Relaxed surfaces of Zr3O3N2 (Cmcm)

Miller indices refer to the conventional cell with roughly a = 4.1 Å, b = 10.6 Å, c = 10.7 Å. A slab's termination, or an adsorbate's site, needn't be the most stable one. Unless it was free, the lattice is the bulk crystal's, which may come from another functional.

A (110) slab (12 N, 18 O and 18 Zr atoms), relaxed in r2SCAN+rVV10:
48
Lattice="5.7632 0 0 0 10.865 0 0 0 24.5659" pbc="T T F"
O 1.55 6.274 7.547
O 1.55 10.023 7.547
O 2.223 2.716 7.877
Zr 2.618 8.149 8.083
Zr 3.098 0.643 8.213
Zr 3.098 4.79 8.213
N 4.034 6.682 8.396
N 4.034 9.616 8.396
N 5.021 1.225 8.689
N 5.021 4.208 8.689
Zr 0.084 6.084 9.003
Zr 0.084 10.213 9.003
Zr 0.573 2.716 9.187
O 1.257 8.149 9.578
O 1.871 0.782 9.778
O 1.871 4.651 9.778
O 0.039 6.253 11.132
O 0.039 10.045 11.132
O 0.66 2.716 11.349
Zr 1.31 8.149 11.695
Zr 1.794 0.652 11.858
Zr 1.794 4.781 11.858
N 2.615 6.658 12.148
N 2.615 9.639 12.148
N 3.641 1.226 12.418
N 3.641 4.207 12.418
Zr 4.461 6.084 12.708
Zr 4.461 10.213 12.708
Zr 4.945 2.716 12.871
O 5.595 8.149 13.217
O 0.453 0.82 13.434
O 0.453 4.612 13.434
O 4.385 6.214 14.788
O 4.385 10.083 14.788
O 4.999 2.716 14.988
Zr 5.682 8.149 15.379
Zr 0.408 0.652 15.563
Zr 0.408 4.781 15.563
N 1.234 6.657 15.877
N 1.234 9.641 15.877
N 2.222 1.25 16.17
N 2.222 4.183 16.17
Zr 3.158 6.075 16.353
Zr 3.158 10.222 16.353
Zr 3.638 2.716 16.482
O 4.032 8.149 16.688
O 4.705 0.842 17.019
O 4.705 4.591 17.019

A (100) slab (24 N, 36 O and 36 Zr atoms), relaxed in r2SCAN+rVV10:
96
Lattice="10.8476 0 0 0 10.865 0 0 0 24.7431" pbc="T T F"
N 0.466 1.243 7.418
N 0.466 4.189 7.418
N 10.382 6.676 7.418
N 10.382 9.622 7.418
O 3.131 0.889 7.507
O 3.131 4.544 7.507
O 7.716 6.321 7.507
O 7.716 9.976 7.507
Zr 9.394 0.638 7.577
O 8.455 2.716 7.558
Zr 9.394 4.795 7.577
Zr 1.454 6.07 7.577
O 2.393 8.149 7.558
Zr 1.454 10.227 7.577
Zr 1.906 2.716 7.652
Zr 8.941 8.149 7.652
N 5.992 1.218 9.33
Zr 7.388 2.716 9.349
N 5.992 4.214 9.33
N 4.855 6.651 9.33
Zr 3.46 8.149 9.349
N 4.855 9.647 9.33
Zr 4.021 0.671 9.353
Zr 4.021 4.761 9.353
Zr 6.827 6.104 9.353
Zr 6.827 10.194 9.353
O 8.786 0.767 9.473
O 2.699 2.716 9.514
O 8.786 4.665 9.473
O 2.062 6.2 9.473
O 8.148 8.149 9.514
O 2.062 10.098 9.473
O 8.222 2.716 11.349
O 2.626 8.149 11.349
O 3.307 0.826 11.36
O 3.307 4.606 11.36
O 7.541 6.259 11.36
O 7.541 10.039 11.36
Zr 9.448 0.652 11.451
N 0.53 1.226 11.466
Zr 1.912 2.716 11.475
N 0.53 4.206 11.466
Zr 9.448 4.78 11.451
Zr 1.4 6.085 11.451
N 10.317 6.659 11.466
Zr 8.935 8.149 11.475
N 10.317 9.639 11.466
Zr 1.4 10.213 11.451
Zr 4.024 0.652 13.292
N 5.954 1.226 13.277
Zr 7.336 2.716 13.268
N 5.954 4.206 13.277
Zr 4.024 4.78 13.292
Zr 6.824 6.085 13.292
N 4.894 6.659 13.277
Zr 3.512 8.149 13.268
N 4.894 9.639 13.277
Zr 6.824 10.213 13.292
O 8.731 0.826 13.383
O 2.798 2.716 13.394
O 8.731 4.606 13.383
O 2.117 6.259 13.383
O 8.05 8.149 13.394
O 2.117 10.039 13.383
O 8.123 2.716 15.229
O 2.725 8.149 15.229
O 3.362 0.767 15.27
O 3.362 4.665 15.27
O 7.486 6.2 15.27
O 7.486 10.098 15.27
Zr 9.445 0.671 15.39
N 0.568 1.218 15.413
Zr 1.964 2.716 15.394
N 0.568 4.214 15.413
Zr 9.445 4.761 15.39
Zr 1.403 6.104 15.39
N 10.279 6.651 15.413
Zr 8.884 8.149 15.394
N 10.279 9.647 15.413
Zr 1.403 10.194 15.39
Zr 7.33 2.716 17.091
Zr 3.518 8.149 17.091
Zr 3.97 0.638 17.166
O 8.555 0.889 17.236
O 3.031 2.716 17.185
O 8.555 4.544 17.236
Zr 3.97 4.795 17.166
Zr 6.877 6.07 17.166
O 2.293 6.321 17.236
O 7.817 8.149 17.185
O 2.293 9.976 17.236
Zr 6.877 10.227 17.166
N 5.889 1.243 17.325
N 5.889 4.189 17.325
N 4.958 6.676 17.325
N 4.958 9.622 17.325
